Relaxed surfaces of Bi3OSe3 (P63/m)

Miller indices refer to the conventional cell with roughly a = 8.7 Å, c = 6.2 Å. A slab's termination, or an adsorbate's site, needn't be the most stable one. Unless it was free, the lattice is the bulk crystal's, which may come from another functional.

A (0001) slab with N added as an adsorbate (Bi12NO4Se12), relaxed in RPBE with the first 14 atoms held:
29
Lattice="8.8682 0 0 -4.4341 7.6801 0 0 0 23.7993" pbc="T T F"
Bi -0.914 3.061 6.024
O 0 5.12 5.966
Bi 2.24 5.359 6.024
Bi -1.327 6.941 6.024
Se 5.929 0.426 6.129
Se 1.838 2.332 6.129
Se 5.535 4.922 6.129
Se -1.08 2.829 8.94
Se 2.524 5.331 8.94
Se -1.445 7.201 8.94
Bi 5.737 0.722 9.021
Bi 2.19 2.351 9.021
O 4.434 2.56 9.026
Bi 5.375 4.608 9.021
Se 5.814 0.541 12.278
Bi -0.944 3.105 12.314
Se 5.441 4.87 12.338
O -0.03 5.153 12.255
Bi 2.219 5.41 12.327
Bi -1.349 6.975 12.256
Se 1.877 2.355 12.386
Se -1.194 2.913 15.12
Se 2.533 5.689 15.089
Bi 5.727 0.782 15.228
Bi 5.206 4.614 15.225
Se -1.266 6.849 15.2
O 4.241 2.573 15.335
Bi 1.996 2.379 15.45
N 1.82 0.296 15.68

A (0001) slab with N added as an adsorbate (Bi12NO4Se12), relaxed in RPBE with the first 14 atoms held:
29
Lattice="8.8682 0 0 -4.4341 7.6801 0 0 0 23.7993" pbc="T T F"
Bi -0.914 3.061 6.024
O 0 5.12 5.966
Bi 2.24 5.359 6.024
Bi -1.327 6.941 6.024
Se 5.929 0.426 6.129
Se 1.838 2.332 6.129
Se 5.535 4.922 6.129
Se -1.08 2.829 8.94
Se 2.524 5.331 8.94
Se -1.445 7.201 8.94
Bi 5.737 0.722 9.021
Bi 2.19 2.351 9.021
O 4.434 2.56 9.026
Bi 5.375 4.608 9.021
N 1.721 1.912 11.825
Bi -0.285 3.143 12.201
O 0.526 5.121 12.227
Bi 2.576 5.809 12.234
Bi -1.429 7.534 12.219
Se 6.107 0.86 12.336
Se 5.833 5.208 12.363
Se 3.108 2.927 12.641
Se -0.491 2.969 15.024
Se 3.241 0.031 15.149
Bi 6.179 1.109 15.148
Bi 5.82 5.085 15.213
Se 3.156 5.871 15.267
Bi 2.695 2.816 15.4
O 4.96 2.998 15.409
